Relaxed surfaces of DyAsTe (P4/nmm)

Miller indices refer to the conventional cell with roughly a = 4.1 Å, c = 9.1 Å. A slab's termination, or an adsorbate's site, needn't be the most stable one. Unless it was free, the lattice is the bulk crystal's, which may come from another functional.

A (001) slab (4 As, 4 Dy and 4 Te atoms), relaxed in r2SCAN with the first 4 atoms held:
12
Lattice="4.0586 0 0 0 4.0586 0 0 0 31.2136" pbc="T T F"
Dy 3.044 3.044 13.347
Te 1.015 1.015 14.443
Te 3.044 3.044 16.771
Dy 1.015 1.015 17.866
Te 3.044 3.044 7.531
Dy 1.015 1.015 8.734
As 3.044 1.015 11.055
As 1.015 3.044 11.055
As 3.044 1.015 20.158
As 1.015 3.044 20.158
Dy 3.044 3.044 22.48
Te 1.015 1.015 23.683

A (111) slab (10 As, 10 Dy and 10 Te atoms), relaxed in r2SCAN:
30
Lattice="5.7398 0 0 2.8699 9.5424 0 0 0 27.6471" pbc="T T F"
Te 2.87 2.685 7.575
Dy 5.74 1.884 7.969
Te 5.74 5.01 8.439
As 4.099 8.622 8.539
As 7.38 8.622 8.539
Dy 2.87 5.94 8.957
Dy 2.87 1.005 10.374
Te 5.74 2.003 10.859
As 4.45 7.879 10.975
As 7.029 7.88 10.975
Te 2.87 4.162 11.374
Dy 5.74 5.16 11.652
Dy 2.87 9.517 13.171
Te 2.87 1.092 13.462
As 4.508 6.953 13.824
As 6.971 6.953 13.824
Te 5.74 3.272 14.185
Dy 2.87 4.389 14.476
Dy 5.74 8.746 15.995
Te 5.74 0.201 16.273
As 4.45 6.027 16.672
As 7.029 6.027 16.672
Te 2.87 2.36 16.788
Dy 5.74 3.359 17.273
Dy 2.87 7.966 18.69
As 1.64 5.285 19.108
As 4.1 5.285 19.108
Te 5.74 8.896 19.208
Dy 2.87 2.48 19.678
Te 5.74 1.678 20.072

A (113) slab (10 As, 10 Dy and 10 Te atoms), relaxed in r2SCAN:
30
Lattice="5.7398 0 0 2.8699 12.5279 0 0 0 26.249" pbc="T T F"
Te 5.74 3.33 7.601
Dy 2.87 3.884 8.539
As 1.644 6.422 9.267
As 4.096 6.422 9.27
Te 5.739 9.736 9.55
Te 2.871 1.11 9.568
Dy 2.869 9.115 9.883
Dy 5.741 2.121 10.437
As 1.487 4.651 11.162
As 4.254 4.651 11.163
Te 2.871 11.756 11.593
Dy 5.74 7.239 11.712
Dy 2.871 0.064 12.424
Te 2.87 8.057 12.607
As 1.597 2.667 13.124
As 4.143 2.666 13.125
Te 5.74 9.804 13.642
Dy 2.869 5.269 13.825
Dy 2.87 10.622 14.536
Te 5.739 6.105 14.656
As 1.486 0.682 15.086
As 4.253 0.681 15.087
Dy 5.739 3.212 15.812
Dy 5.741 8.746 16.366
Te 2.869 4.223 16.681
Te 2.871 8.124 16.699
As 4.514 11.439 16.979
As 6.965 11.439 16.982
Dy 2.87 1.448 17.71
Te 5.74 2.003 18.648

A (212) slab (14 As, 14 Dy and 14 Te atoms), relaxed in r2SCAN with the first 16 atoms held:
42
Lattice="9.0754 0 0 1.8151 9.7979 0 0 0 27.1607" pbc="T T F"
Dy 3.176 1.066 11.479
As 1.361 3.531 11.473
As 4.084 3.867 12.316
Dy 2.269 6.331 12.31
Te 5.899 0.385 12.728
Te 4.991 7.685 12.747
Dy 8.622 1.739 13.165
As 6.807 4.203 13.159
As 9.529 4.539 14.002
Dy 7.714 7.003 13.996
Te 2.269 1.058 14.414
Te 10.437 8.357 14.433
As 3.176 4.876 14.845
Dy 4.991 2.411 14.851
As 5.899 5.212 15.688
Dy 4.084 7.676 15.682
Te 9.498 8.089 7.445
As 8.532 2.4 8.416
Dy 2.96 9.337 8.385
As 1.795 2.584 9.047
Dy 9.611 5.193 8.96
Te 5.848 8.953 9.063
Te 3.257 6.3 9.219
Dy 6.761 0.237 9.773
As 5.067 3.047 10.081
As 7.559 3.214 10.68
Dy 5.839 5.782 10.66
Te 8.582 7.067 11.023
Te 2.222 9.441 11.166
Te 6.853 9.099 15.995
Te 7.754 1.675 16.138
Dy 1.421 2.96 16.5
As 8.777 5.528 16.481
As 2.193 5.695 17.079
Dy 9.575 8.505 17.388
Te 4.003 2.442 17.942
As 5.465 6.158 18.114
Te 3.227 9.588 18.098
Dy 6.725 3.549 18.201
As 7.803 6.343 18.745
Dy 6.115 9.204 18.776
Te 6.838 0.653 19.716

A (110) slab (10 As, 10 Dy and 10 Te atoms), relaxed in r2SCAN:
30
Lattice="5.7398 0 0 0 9.1006 0 0 0 29.6894" pbc="T T F"
As 1.435 0 8.195
Te 0.017 3.016 8.684
Te 2.853 6.085 8.684
Dy 2.904 2.227 9.269
Dy 5.705 6.873 9.269
As 1.435 0 10.634
As 4.305 0 10.768
Te 2.88 3.467 11.925
Te 5.73 5.633 11.925
Dy 0.029 2.331 11.955
Dy 2.841 6.769 11.955
As 4.305 0 13.284
As 1.435 0 13.571
Dy 2.892 2.325 14.845
Te 0.008 3.421 14.845
Te 2.862 5.679 14.845
Dy 5.718 6.775 14.845
As 1.435 0 16.119
As 4.305 0 16.406
Dy 0.029 2.331 17.734
Dy 2.841 6.769 17.734
Te 2.88 3.467 17.764
Te 5.73 5.633 17.764
As 4.305 0 18.922
As 1.435 0 19.055
Dy 2.904 2.227 20.42
Dy 5.705 6.873 20.42
Te 0.017 3.016 21.005
Te 2.853 6.085 21.005
As 1.435 0 21.495

A (101) slab (8 As, 8 Dy and 8 Te atoms), relaxed in r2SCAN with the first 10 atoms held:
24
Lattice="4.0586 0 0 0 9.9646 0 0 0 29.2616" pbc="T T F"
As 3.044 6.245 11.851
Dy 3.044 3.326 12.771
Dy 1.015 8.337 12.784
As 1.015 5.419 13.704
Te 1.015 1.499 14.178
Te 3.044 8.512 15.083
As 3.044 4.592 15.557
Dy 3.044 1.673 16.478
Dy 1.015 6.684 16.491
As 1.015 3.766 17.411
Te 3.044 2.143 7.474
As 3.044 7.731 8.278
Dy 1.015 0.318 9.02
Dy 3.044 4.933 9.143
As 1.015 7.222 9.818
Te 1.015 3.161 10.452
Te 3.044 0.256 11.346
Te 1.015 9.755 17.916
Te 3.044 6.849 18.809
As 3.044 2.789 19.444
Dy 1.015 5.078 20.119
Dy 3.044 9.693 20.241
As 1.015 2.28 20.984
Te 1.015 7.868 21.787
